Relaxed surfaces of NbCoPb (F-43m)

Miller indices refer to the conventional cell with roughly a = 6.0 Å. A slab's termination, or an adsorbate's site, needn't be the most stable one. Unless it was free, the lattice is the bulk crystal's, which may come from another functional.

A (100) slab (10 Co, 10 Nb and 10 Pb atoms), relaxed in r2SCAN:
30
Lattice="6.0174 0 0 0 6.0174 0 0 0 29.8236" pbc="T T F"
Co 1.504 4.513 7.549
Pb 3.327 0.319 8.566
Pb 5.699 2.69 8.566
Nb 2.62 3.398 9.195
Nb 0.389 5.628 9.195
Co 1.504 1.504 10.354
Co 4.513 4.513 10.351
Nb 0.093 3.1 11.754
Nb 2.916 5.927 11.754
Pb 5.936 0.081 11.977
Pb 3.09 2.928 11.977
Co 1.504 4.513 13.325
Co 4.513 1.504 13.483
Pb 2.965 0 14.912
Nb 5.989 0 14.912
Pb 0.044 3.009 14.912
Nb 3.037 3.009 14.912
Co 4.513 4.513 16.34
Co 1.504 1.504 16.499
Pb 3.09 3.089 17.846
Pb 5.936 5.937 17.846
Nb 2.916 0.091 18.069
Nb 0.093 2.918 18.069
Co 4.513 1.504 19.472
Co 1.504 4.513 19.47
Nb 0.389 0.389 20.629
Nb 2.62 2.619 20.629
Pb 5.699 3.327 21.258
Pb 3.327 5.699 21.258
Co 1.504 1.504 22.275

A (100) slab (10 Co, 10 Nb and 10 Pb atoms), relaxed in r2SCAN with the first 12 atoms held:
30
Lattice="6.0174 0 0 0 6.0174 0 0 0 28.3192" pbc="T T F"
Co 4.513 1.504 11.903
Co 1.504 4.513 11.903
Nb 0 0 13.407
Pb 3.009 0 13.407
Pb 0 3.009 13.407
Nb 3.009 3.009 13.407
Co 1.504 1.504 14.912
Co 4.513 4.513 14.912
Pb 0 0 16.416
Nb 3.009 0 16.416
Nb 0 3.009 16.416
Pb 3.009 3.009 16.416
Pb 3.347 0.338 7.127
Pb 5.676 2.667 7.129
Nb 2.514 3.501 7.742
Nb 0.493 5.522 7.742
Co 1.503 1.503 8.857
Co 4.512 4.512 8.857
Nb 0.114 3.123 10.251
Nb 2.892 5.901 10.251
Pb 5.94 0.074 10.463
Pb 3.083 2.932 10.463
Co 4.54 1.532 17.922
Co 1.532 4.54 17.922
Nb 0.029 0.029 19.38
Nb 3.038 3.037 19.38
Pb 3.045 0.036 19.502
Pb 0.036 3.045 19.502
Co 1.313 1.313 20.783
Co 4.322 4.322 20.783

A (110) slab (7 Co, 7 Nb and 7 Pb atoms), relaxed in r2SCAN:
21
Lattice="4.255 0 0 0 6.0174 0 0 0 27.5449" pbc="T T F"
Pb 0 3.174 7.059
Nb 0 0.073 7.585
Co 2.127 1.486 7.567
Nb 2.127 2.925 9.409
Co 0 4.52 9.434
Pb 2.127 5.934 9.622
Pb 0 3.017 11.594
Nb 0 0.009 11.684
Co 2.127 1.48 11.677
Nb 2.127 2.971 13.772
Co 0 4.491 13.772
Pb 2.127 5.973 13.772
Nb 0 0.009 15.861
Co 2.127 1.48 15.868
Pb 0 3.017 15.951
Pb 2.127 5.934 17.923
Nb 2.127 2.925 18.136
Co 0 4.52 18.111
Nb 0 0.073 19.96
Co 2.127 1.486 19.978
Pb 0 3.174 20.486

A (111) slab (4 Co, 4 Nb and 4 Pb atoms), relaxed in r2SCAN with the first 6 atoms held:
12
Lattice="4.255 0 0 -2.1275 3.6849 0 0 0 26.9396" pbc="T T F"
Pb 2.127 1.228 10.864
Co 0 0 11.733
Nb 0 2.457 12.601
Pb 0 0 14.338
Co 0 2.457 15.207
Nb 2.127 1.228 16.075
Pb 0 2.457 7.43
Co 2.127 1.228 8.286
Nb 0 0 9.075
Pb 0 2.457 17.821
Co 2.127 1.228 18.783
Nb 0 0 19.449

A (331) slab (10 Co, 10 Nb and 10 Pb atoms), relaxed in r2SCAN with the first 12 atoms held:
30
Lattice="4.255 0 0 2.1275 9.2735 0 0 0 27.8947" pbc="T T F"
Pb 4.255 3.905 11.531
Co 2.127 2.44 11.877
Nb 4.255 0.976 12.222
Pb 2.127 7.321 12.912
Co 4.255 5.857 13.257
Nb 2.127 4.393 13.602
Pb 2.127 1.464 14.292
Co 0 0 14.638
Nb 4.255 7.809 14.983
Pb 4.255 4.881 15.673
Co 2.127 3.417 16.018
Nb 4.255 1.952 16.363
Pb 4.255 2.817 7.423
Co 2.128 1.404 7.869
Nb 2.128 9.214 8.26
Pb 2.128 6.332 8.49
Co 4.256 4.854 9.127
Nb 2.128 3.441 9.391
Pb 2.128 0.479 10.232
Co 2.128 8.28 10.442
Nb 4.255 6.787 10.767
Pb 2.128 8.277 17.059
Co 4.255 6.841 17.478
Nb 2.127 5.333 17.806
Pb 2.127 2.315 18.359
Co 4.255 0.931 18.842
Nb 4.255 8.733 19.079
Co 2.127 4.278 19.981
Pb 4.255 5.989 20.094
Nb 4.255 3.013 20.25
